Relaxed crystal structures

Y2(CN2)3 (R-3c), relaxed in HSE06:
{"group": "R-3c", "cell": {"a": 6.471, "c": 29.586}, "sites": [["Y", "12c", 0, 0, 0.1634], ["C", "18e", 0.2924, 0, 0.25], ["N", "36f", 0.0067, 0.4145, 0.9554]]}

Bi3SbTe6 (P21/m), relaxed in HSE06:
{"group": "P2_1/m", "cell": {"a": 13.005, "b": 4.347, "c": 13.597, "beta": 108.25}, "sites": [["Bi", "2e", 0.0557, 0.25, 0.3368], ["Bi", "2e", 0.4258, 0.25, 0.8599], ["Bi", "2e", 0.6475, 0.25, 0.5622], ["Sb", "2e", 0.822, 0.25, 0.0394], ["Te", "2e", 0.0242, 0.25, 0.8795], ["Te", "2e", 0.2466, 0.25, 0.269], ["Te", "2e", 0.3865, 0.25, 0.0624], ["Te", "2e", 0.4321, 0.25, 0.6098], ["Te", "2e", 0.7517, 0.25, 0.2152], ["Te", "2e", 0.869, 0.25, 0.5092]]}

Bi3SbTe6 (R3m), relaxed in HSE06:
{"group": "R3m", "cell": {"a": 4.357, "c": 65.308}, "sites": [["Te", "3a", 0, 0, 0], ["Te", "3a", 0, 0, 0.1098], ["Bi", "3a", 0, 0, 0.1961], ["Bi", "3a", 0, 0, 0.3019], ["Te", "3a", 0, 0, 0.391], ["Te", "3a", 0, 0, 0.4979], ["Te", "3a", 0, 0, 0.609], ["Bi", "3a", 0, 0, 0.6981], ["Sb", "3a", 0, 0, 0.8015], ["Te", "3a", 0, 0, 0.8891]]}

CdCN2 (R-3m), relaxed in HSE06:
{"group": "R-3m", "cell": {"a": 3.569, "c": 14.494}, "sites": [["Cd", "3a", 0, 0, 0], ["C", "3b", 0, 0, 0.5], ["N", "6c", 0, 0, 0.4156]]}
